Relaxed surfaces of PdSe2 (Pbca)

Miller indices refer to the conventional cell with roughly a = 5.7 Å, b = 5.8 Å, c = 7.7 Å. A slab's termination, or an adsorbate's site, needn't be the most stable one. Unless it was free, the lattice is the bulk crystal's, which may come from another functional.

A (001) slab (4 Pd and 8 Se atoms), relaxed in RPBE:
12
Lattice="5.7008 0 0 0 5.8169 0 0 0 19.6096" pbc="T T F"
Se 0.605 2.235 5.832
Se 2.246 5.144 5.832
Pd 0 0 6.631
Pd 2.85 2.908 6.631
Se 3.455 0.673 7.429
Se 5.096 3.582 7.429
Se 0.605 0.673 12.18
Se 2.246 3.582 12.18
Pd 2.85 0 12.979
Pd 0 2.908 12.979
Se 3.455 2.235 13.778
Se 5.096 5.144 13.778

A (001) slab with O added as an adsorbate (1 O, 4 Pd and 8 Se atoms), relaxed in RPBE with the first 6 atoms held:
13
Lattice="5.7008 0 0 0 5.8169 0 0 0 19.6096" pbc="T T F"
Se 0.605 2.235 4.582
Se 2.246 5.144 4.582
Pd 0 0 5.381
Pd 2.85 2.908 5.381
Se 3.455 0.673 6.179
Se 5.096 3.582 6.179
Se 0.592 0.514 10.854
Se 2.256 3.411 10.995
Pd 0.008 2.698 11.796
Pd 2.796 5.664 11.794
Se 5.022 4.937 12.482
Se 3.446 2.068 12.614
O 5.464 5.416 14.008

A (001) slab with O added as an adsorbate (1 O, 4 Pd and 8 Se atoms), relaxed in RPBE with the first 6 atoms held:
13
Lattice="5.7008 0 0 0 5.8169 0 0 0 19.6096" pbc="T T F"
Se 0.605 2.235 4.582
Se 2.246 5.144 4.582
Pd 0 0 5.381
Pd 2.85 2.908 5.381
Se 3.455 0.673 6.179
Se 5.096 3.582 6.179
Se 1.985 3.602 10.826
Se 0.237 0.836 10.962
Pd 2.477 0.038 11.714
Pd 5.51 3.111 11.816
Se 4.768 5.334 12.586
Se 2.504 2.201 12.82
O 4.113 2.659 13.301

A (001) slab (4 Pd and 8 Se atoms), relaxed in RPBE with the first 6 atoms held:
12
Lattice="5.7008 0 0 0 5.8169 0 0 0 19.6096" pbc="T T F"
Se 0.605 2.235 4.582
Se 2.246 5.144 4.582
Pd 0 0 5.381
Pd 2.85 2.908 5.381
Se 3.455 0.673 6.179
Se 5.096 3.582 6.179
Se 0.747 0.71 11.03
Se 2.388 3.618 11.03
Pd 2.993 0.035 11.827
Pd 0.143 2.944 11.828
Se 3.598 2.27 12.625
Se 5.239 5.178 12.625

A (001) slab with N added as an adsorbate (1 N, 4 Pd and 8 Se atoms, net moment 0.3 μB), relaxed in RPBE with the first 6 atoms held:
13
Lattice="5.7008 0 0 0 5.8169 0 0 0 19.6096" pbc="T T F"
Se 0.605 2.235 4.582
Se 2.246 5.144 4.582
Pd 0 0 5.381
Pd 2.85 2.908 5.381
Se 3.455 0.673 6.179
Se 5.096 3.582 6.179
Se 0.581 1.129 10.489
Se 2.648 3.553 11.431
N 1.13 0.347 12.062
Pd 0.335 2.962 12.152
Pd 3.193 5.756 12.352
Se 5.552 5.183 13.05
Se 3.785 2.253 13.082

A (001) slab with N added as an adsorbate (1 N, 4 Pd and 8 Se atoms, net moment 1 μB), relaxed in RPBE with the first 6 atoms held:
13
Lattice="5.7008 0 0 0 5.8169 0 0 0 19.6096" pbc="T T F"
Se 0.605 2.235 4.582
Se 2.246 5.144 4.582
Pd 0 0 5.381
Pd 2.85 2.908 5.381
Se 3.455 0.673 6.179
Se 5.096 3.582 6.179
Se 0.884 0.829 10.783
Se 2.651 3.805 10.961
Pd 0.404 3.048 11.74
Pd 3.053 0.278 11.868
Se 3.813 2.501 12.607
Se 0.297 5.27 12.827
N 4.299 5.453 13.259

A (001) slab with N added as an adsorbate (1 N, 4 Pd and 8 Se atoms, net moment 1 μB), relaxed in RPBE with the first 6 atoms held:
13
Lattice="5.7008 0 0 0 5.8169 0 0 0 19.6096" pbc="T T F"
Se 0.605 2.235 4.582
Se 2.246 5.144 4.582
Pd 0 0 5.381
Pd 2.85 2.908 5.381
Se 3.455 0.673 6.179
Se 5.096 3.582 6.179
Se 3.002 3.048 10.859
N 1.558 3.932 11.329
Se 0.556 0.635 11.547
Pd 2.746 5.605 12.235
Pd 0.062 2.888 12.359
Se 3.536 2.01 13.015
Se 5.06 5.091 13.187

A (001) slab with N added as an adsorbate (1 N, 4 Pd and 8 Se atoms, net moment 1 μB), relaxed in RPBE with the first 6 atoms held:
13
Lattice="5.7008 0 0 0 5.8169 0 0 0 19.6096" pbc="T T F"
Se 0.605 2.235 4.582
Se 2.246 5.144 4.582
Pd 0 0 5.381
Pd 2.85 2.908 5.381
Se 3.455 0.673 6.179
Se 5.096 3.582 6.179
Se 0.602 0.693 10.955
Se 2.233 3.566 11.097
Pd 2.769 0.003 11.915
Pd 5.698 2.851 11.911
Se 3.421 2.218 12.717
Se 4.973 5.059 12.73
N 5.248 5.42 14.374

A (001) slab with H added as an adsorbate (1 H, 4 Pd and 8 Se atoms), relaxed in RPBE with the first 6 atoms held:
13
Lattice="5.7008 0 0 0 5.8169 0 0 0 19.6096" pbc="T T F"
Se 0.605 2.235 4.582
Se 2.246 5.144 4.582
Pd 0 0 5.381
Pd 2.85 2.908 5.381
Se 3.455 0.673 6.179
Se 5.096 3.582 6.179
Se 0.858 0.971 10.668
Se 2.247 3.674 11.02
Pd 2.853 0.072 11.816
H 5.698 0.055 11.793
Pd 0.007 2.979 11.814
Se 3.466 2.287 12.609
Se 4.855 4.988 12.955

A (001) slab with H added as an adsorbate (1 H, 4 Pd and 8 Se atoms, net moment 1 μB), relaxed in RPBE with the first 6 atoms held:
13
Lattice="5.7008 0 0 0 5.8169 0 0 0 19.6096" pbc="T T F"
Se 0.605 2.235 4.582
Se 2.246 5.144 4.582
Pd 0 0 5.381
Pd 2.85 2.908 5.381
Se 3.455 0.673 6.179
Se 5.096 3.582 6.179
H 1.749 3.976 9.885
Se 2.519 3.346 11.004
Se 1.041 0.374 11.431
Pd 3.282 5.484 12.15
Pd 0.407 2.553 12.224
Se 5.512 4.794 12.991
Se 4.15 1.614 13.388

A (001) slab with H added as an adsorbate (1 H, 4 Pd and 8 Se atoms, net moment 0.1 μB), relaxed in RPBE with the first 6 atoms held:
13
Lattice="5.7008 0 0 0 5.8169 0 0 0 19.6096" pbc="T T F"
Se 0.605 2.235 4.582
Se 2.246 5.144 4.582
Pd 0 0 5.381
Pd 2.85 2.908 5.381
Se 3.455 0.673 6.179
Se 5.096 3.582 6.179
Se 1.469 3.569 11.16
Se 5.681 0.534 11.296
Pd 2.209 5.695 12.117
Pd 5.081 2.779 12.165
Se 4.444 5.024 12.914
Se 2.815 2.047 13.108
H 4.346 1.845 13.618

A (001) slab with H added as an adsorbate (1 H, 4 Pd and 8 Se atoms), relaxed in RPBE with the first 6 atoms held:
13
Lattice="5.7008 0 0 0 5.8169 0 0 0 19.6096" pbc="T T F"
Se 0.605 2.235 4.582
Se 2.246 5.144 4.582
Pd 0 0 5.381
Pd 2.85 2.908 5.381
Se 3.455 0.673 6.179
Se 5.096 3.582 6.179
Se 0.255 1.126 10.933
Se 2.08 3.992 10.967
Pd 2.683 0.467 11.815
Pd 5.509 3.388 11.81
Se 3.251 2.749 12.649
Se 5.033 5.623 12.684
H 1.821 0.154 13.091

A (120) slab (20 Pd and 40 Se atoms), relaxed in r2SCAN+rVV10:
60
Lattice="7.7058 0 0 0 12.9643 0 0 0 26.893" pbc="T T F"
Se 3.756 10.206 7.115
Se 2.321 0.134 7.544
Se 3.963 7.944 7.794
Se 2.754 4.811 7.852
Se 0.105 2.829 8.073
Pd 1.803 9.061 8.103
Se 7.695 12.689 8.09
Pd 2.504 2.443 8.307
Se 0.19 7.431 8.935
Se 7.645 10.423 8.879
Pd 0.565 5.036 8.958
Pd 3.484 11.584 9.085
Se 4.487 2.049 9.763
Pd 0.036 1.247 9.989
Se 3.271 5.531 10.074
Pd 4.187 7.778 10.201
Se 4.7 10.126 10.63
Se 3.121 0.351 10.749
Se 6.942 4.765 11.003
Se 0.879 8.009 11.13
Pd 0.079 10.309 11.35
Pd 4.063 3.728 11.541
Se 0.69 2.972 11.61
Se 7.087 12.63 11.758
Se 3.21 10.529 12.465
Se 4.727 7.302 12.567
Pd 7.673 6.394 12.71
Pd 3.947 12.816 12.961
Se 3.37 5.415 13.195
Se 4.69 2.15 13.297
Se 0.837 0.193 13.596
Se 7.223 9.893 13.698
Pd 0.094 2.491 13.932
Pd 3.82 8.913 14.183
Se 0.875 8.005 14.326
Se 7.062 4.778 14.428
Se 3.234 2.678 15.135
Se 4.543 12.335 15.283
Pd 0.211 11.579 15.352
Pd 3.931 4.998 15.543
Se 4.732 7.298 15.763
Se 3.09 10.542 15.89
Se 6.974 1.992 16.144
Se 0.847 5.181 16.263
Pd 0.334 7.529 16.692
Se 7.124 9.776 16.819
Pd 3.888 1.096 16.904
Se 0.634 0.294 17.13
Pd 7.337 3.723 17.808
Pd 4.418 10.271 17.935
Se 3.792 4.884 18.014
Se 4.043 7.876 17.958
Pd 6.357 12.864 18.586
Se 3.842 2.618 18.803
Pd 5.656 6.247 18.79
Se 3.958 12.478 18.82
Se 6.607 10.496 19.041
Se 0.11 7.363 19.099
Se 6.174 2.209 19.349
Se 7.609 5.101 19.778

A (302) slab (28 Pd and 56 Se atoms), relaxed in r2SCAN+rVV10 with the first 32 atoms held:
84
Lattice="5.8985 0 0 0 25.8397 0 0 0 25.7226" pbc="T T F"
Se 3.649 5.249 11.19
Se 5.199 18.169 11.19
Pd 0 4.315 11.443
Se 5.199 12.14 11.405
Pd 2.949 17.235 11.443
Se 3.649 25.06 11.405
Se 2.25 9.41 11.482
Se 0.699 22.33 11.482
Se 2.25 3.381 11.697
Se 0.699 16.301 11.697
Pd 2.949 12.498 12.304
Pd 0 25.418 12.304
Se 5.199 8.696 12.911
Se 3.649 21.616 12.911
Se 5.199 2.667 13.127
Se 3.649 15.587 13.127
Pd 2.949 7.762 13.165
Se 0.699 12.857 13.203
Pd 0 20.682 13.165
Se 2.25 25.777 13.203
Se 0.699 6.828 13.418
Se 2.25 19.748 13.418
Pd 2.949 3.025 14.026
Pd 0 15.945 14.026
Se 3.649 12.143 14.633
Se 5.199 25.063 14.633
Se 3.649 6.114 14.848
Se 5.199 19.034 14.848
Se 0.699 3.384 14.925
Pd 0 11.209 14.886
Se 2.25 16.304 14.925
Pd 2.949 24.129 14.886
Se 2.369 2.291 7.64
Se 0.58 15.211 7.64
Se 4.744 5.451 7.928
Se 4.104 18.371 7.928
Se 5.134 11.593 8.006
Se 3.714 24.512 8.006
Pd 0.361 3.536 8.133
Pd 2.589 16.456 8.133
Se 0.751 9.821 8.397
Se 2.198 22.741 8.397
Pd 2.964 10.835 8.771
Pd 5.884 23.755 8.771
Pd 3.139 4.056 9.107
Pd 5.709 16.976 9.107
Se 0.781 5.632 9.416
Se 2.169 18.552 9.416
Pd 2.992 0.78 9.5
Pd 5.855 13.7 9.5
Se 5.137 1.9 9.557
Se 3.71 14.82 9.557
Se 3.641 8.626 9.672
Se 5.207 21.546 9.672
Se 2.252 12.89 9.888
Se 0.698 25.81 9.888
Pd 5.87 9.111 10.605
Pd 2.978 22.03 10.605
Se 2.265 10.229 15.134
Se 0.684 23.149 15.134
Pd 0.06 6.31 15.719
Pd 2.889 19.23 15.719
Se 3.668 2.462 16.34
Se 5.179 15.382 16.34
Pd 0.116 1.637 16.644
Pd 2.833 14.557 16.644
Se 2.274 6.8 16.691
Se 0.675 19.72 16.691
Se 5.282 9.951 16.906
Se 3.566 22.871 16.906
Se 2.474 0.52 17.389
Pd 2.997 4.51 17.422
Pd 3.099 10.961 17.373
Se 0.475 13.44 17.389
Pd 5.851 17.43 17.422
Pd 5.749 23.881 17.373
Se 5.247 5.376 17.867
Se 3.601 18.296 17.867
Se 0.896 3.57 18.159
Se 2.053 16.49 18.159
Se 4.966 0.14 18.325
Se 3.882 13.06 18.325
Se 0.926 11.004 18.424
Se 2.023 23.924 18.424

A (302) slab (28 Pd and 56 Se atoms), relaxed in r2SCAN+rVV10 with the first 34 atoms held:
84
Lattice="5.8985 0 0 0 25.8397 0 0 0 26.3298" pbc="T T F"
Se 3.649 5.249 11.19
Se 5.199 18.169 11.19
Pd 0 4.315 11.443
Se 5.199 12.14 11.405
Pd 2.949 17.235 11.443
Se 3.649 25.06 11.405
Se 2.25 9.41 11.482
Se 0.699 22.33 11.482
Se 2.25 3.381 11.697
Se 0.699 16.301 11.697
Pd 2.949 12.498 12.304
Pd 0 25.418 12.304
Se 5.199 8.696 12.911
Se 3.649 21.616 12.911
Se 5.199 2.667 13.127
Se 3.649 15.587 13.127
Pd 2.949 7.762 13.165
Se 0.699 12.857 13.203
Pd 0 20.682 13.165
Se 2.25 25.777 13.203
Se 0.699 6.828 13.418
Se 2.25 19.748 13.418
Pd 2.949 3.025 14.026
Pd 0 15.945 14.026
Se 3.649 12.143 14.633
Se 5.199 25.063 14.633
Se 3.649 6.114 14.848
Se 5.199 19.034 14.848
Se 0.699 3.384 14.925
Pd 0 11.209 14.886
Se 2.25 16.304 14.925
Pd 2.949 24.129 14.886
Se 2.25 10.275 15.14
Se 0.699 23.195 15.14
Se 2.393 2.298 7.623
Se 4.746 5.445 7.93
Se 3.875 17.411 7.893
Se 0.931 15.354 7.982
Se 3.718 24.539 8.012
Pd 0.385 3.548 8.096
Se 5 11.931 8.168
Se 2.201 22.767 8.405
Se 0.655 10.128 8.46
Pd 5.887 23.776 8.777
Pd 2.905 10.993 8.918
Se 3.424 14.977 8.93
Pd 0.143 17.44 8.949
Pd 3.144 4.047 9.113
Se 0.78 5.628 9.415
Se 2.329 18.464 9.409
Pd 3.005 0.788 9.489
Se 5.151 1.917 9.531
Se 3.625 8.696 9.645
Pd 5.779 13.87 9.676
Se 5.205 21.567 9.667
Se 0.704 25.828 9.883
Se 2.229 13.047 9.99
Pd 5.839 9.198 10.609
Pd 2.979 22.045 10.608
Pd 0.029 6.399 15.722
Pd 2.89 19.246 15.721
Se 5.178 15.397 16.34
Se 3.654 2.616 16.447
Se 2.256 6.877 16.662
Pd 2.83 14.573 16.654
Se 0.675 19.748 16.685
Se 2.202 0.687 16.799
Pd 0.056 1.816 16.841
Se 5.279 9.98 16.921
Se 3.729 22.816 16.915
Pd 0.194 24.397 17.217
Pd 3.093 11.003 17.38
Se 0.474 13.466 17.4
Pd 5.854 17.45 17.411
Pd 2.938 4.667 17.553
Se 5.151 5.677 17.925
Se 3.604 18.315 17.87
Se 2.05 16.513 18.161
Pd 3.335 24.895 18.234
Se 0.769 3.905 18.318
Se 3.88 13.089 18.348
Se 0.926 11.033 18.437
Se 1.797 22.998 18.4
Se 5.342 0.306 18.707

A (201) slab (20 Pd and 40 Se atoms), relaxed in r2SCAN+rVV10 with the first 22 atoms held:
60
Lattice="5.8985 0 0 0 16.4571 0 0 0 27.6489" pbc="T T F"
Se 2.25 10.263 11.556
Se 3.649 6.094 11.701
Pd 0 5.192 12.051
Pd 2.949 13.42 12.051
Se 2.25 4.289 12.401
Se 3.649 0.121 12.546
Se 0.699 13.871 12.907
Se 5.199 9.702 13.052
Pd 0 0.571 13.402
Pd 2.949 8.8 13.402
Se 0.699 7.897 13.752
Se 5.199 3.729 13.897
Se 2.25 1.022 14.259
Se 3.649 13.31 14.404
Pd 2.949 4.179 14.754
Pd 0 12.408 14.754
Se 2.25 11.505 15.103
Se 3.649 7.337 15.248
Se 0.699 4.63 15.61
Se 5.199 0.461 15.755
Pd 0 7.787 16.105
Pd 2.949 16.016 16.105
Se 3.795 1.876 7.029
Se 0.597 0.094 7.566
Pd 5.897 2.468 8.05
Se 5.093 12.694 7.987
Se 5.199 4.88 8.346
Se 0.717 10.935 8.517
Se 2.351 2.901 8.619
Se 3.527 15.849 8.771
Pd 2.952 11.894 8.853
Pd 5.747 14.937 9.357
Pd 3.044 5.063 9.47
Se 3.652 9.652 9.72
Se 2.221 14.04 9.699
Se 0.806 6.021 9.846
Se 5.22 2.408 10.541
Pd 2.968 1.494 10.643
Pd 5.852 10.116 10.711
Se 0.68 0.549 11.036
Se 5.182 13.184 11.143
Se 0.705 15.073 16.389
Se 5.248 10.896 16.569
Se 2.239 8.267 16.853
Se 3.571 4.287 17.273
Pd 2.948 11.036 17.42
Se 2.14 2.358 17.723
Pd 5.858 3.422 17.687
Pd 0.17 0.069 18.297
Se 3.696 14.916 18.273
Se 0.748 11.56 18.407
Se 5.256 7.156 18.488
Pd 2.911 6.402 18.676
Pd 3.203 0.717 19.141
Se 0.773 5.435 19.283
Pd 0.097 9.295 19.293
Se 5.232 1.955 19.585
Se 3.752 10.205 19.608
Se 1.72 15.285 19.687
Se 2.253 8.367 20.086

A (201) slab (20 Pd and 40 Se atoms), relaxed in r2SCAN+rVV10 with the first 24 atoms held:
60
Lattice="5.8985 0 0 0 16.4571 0 0 0 28.1557" pbc="T T F"
Se 0.699 13.871 11.556
Se 5.199 9.702 11.701
Pd 0 0.571 12.051
Pd 2.949 8.8 12.051
Se 0.699 7.897 12.401
Se 5.199 3.729 12.546
Se 2.25 1.022 12.907
Se 3.649 13.31 13.052
Pd 2.949 4.179 13.402
Pd 0 12.408 13.402
Se 2.25 11.505 13.752
Se 3.649 7.337 13.897
Se 0.699 4.63 14.259
Se 5.199 0.461 14.404
Pd 0 7.787 14.754
Pd 2.949 16.016 14.754
Se 0.699 15.114 15.103
Se 5.199 10.945 15.248
Se 2.25 8.238 15.61
Se 3.649 4.069 15.755
Pd 0 3.167 16.105
Pd 2.949 11.395 16.105
Se 2.25 2.265 16.455
Se 3.649 14.553 16.6
Se 5.183 5.892 6.869
Pd 3.068 6.466 7.929
Se 3.69 0.038 8.07
Se 3.719 8.819 8.371
Se 2.186 14.665 8.543
Se 0.685 6.621 8.596
Se 5.172 3.01 8.848
Pd 5.84 15.58 8.884
Pd 3.027 2.03 9.477
Pd 5.879 8.81 9.487
Se 0.667 1.272 9.685
Se 5.185 13.3 9.706
Se 2.189 9.803 9.924
Se 3.678 5.982 10.325
Pd 0.013 5.062 10.543
Pd 2.992 13.794 10.718
Se 2.319 4.128 10.914
Se 3.662 0.143 11.276
Se 0.713 11.824 16.879
Se 5.268 7.838 17.241
Pd 0.042 14.63 17.438
Pd 2.963 6.904 17.612
Se 0.729 5.985 17.831
Se 5.138 2.164 18.232
Se 2.236 15.124 18.45
Se 3.617 10.695 18.471
Pd 2.93 3.157 18.669
Pd 0.077 9.937 18.678
Se 2.223 8.956 19.308
Pd 2.891 12.844 19.271
Se 3.634 5.345 19.56
Se 5.136 13.759 19.612
Se 0.77 3.147 19.784
Se 0.74 11.928 20.085
Pd 0.119 5.501 20.226
Se 2.234 6.074 21.287

A (110) slab (12 Pd and 24 Se atoms), relaxed in r2SCAN+rVV10 with the first 14 atoms held:
36
Lattice="8.253 0 0 0 7.7058 0 0 0 26.8204" pbc="T T F"
Se 4.265 3.131 11.266
Se 2.148 6.983 11.429
Se 5.373 6.983 12.35
Se 7.274 0.722 12.408
Pd 2.197 3.853 12.379
Pd 6.324 3.853 12.379
Se 2.247 0.722 13.328
Se 0.129 4.575 13.492
Pd 0.178 0 14.442
Pd 4.305 0 14.442
Se 3.355 4.575 14.413
Se 5.255 3.131 14.47
Se 0.228 3.131 15.391
Se 6.363 6.983 15.555
Se 0.267 1.71 7.458
Se 3.205 0.102 7.992
Se 0.856 7.127 8.091
Pd 2.369 2.383 8.475
Pd 6.587 2.343 8.832
Se 4.424 3.523 8.954
Se 6.203 7.639 8.951
Se 7.357 4.364 10.105
Pd 4.165 7.512 10.25
Pd 0.043 7.617 10.34
Se 1.093 3.117 10.416
Se 1.282 6.97 16.404
Pd 2.333 3.764 16.48
Pd 6.463 3.659 16.571
Se 3.272 0.511 16.716
Se 4.426 3.787 17.869
Se 6.205 7.375 17.867
Pd 4.041 6.196 17.989
Pd 0.006 6.236 18.345
Se 1.519 3.274 18.73
Se 7.424 3.954 18.828
Se 2.108 5.563 19.362
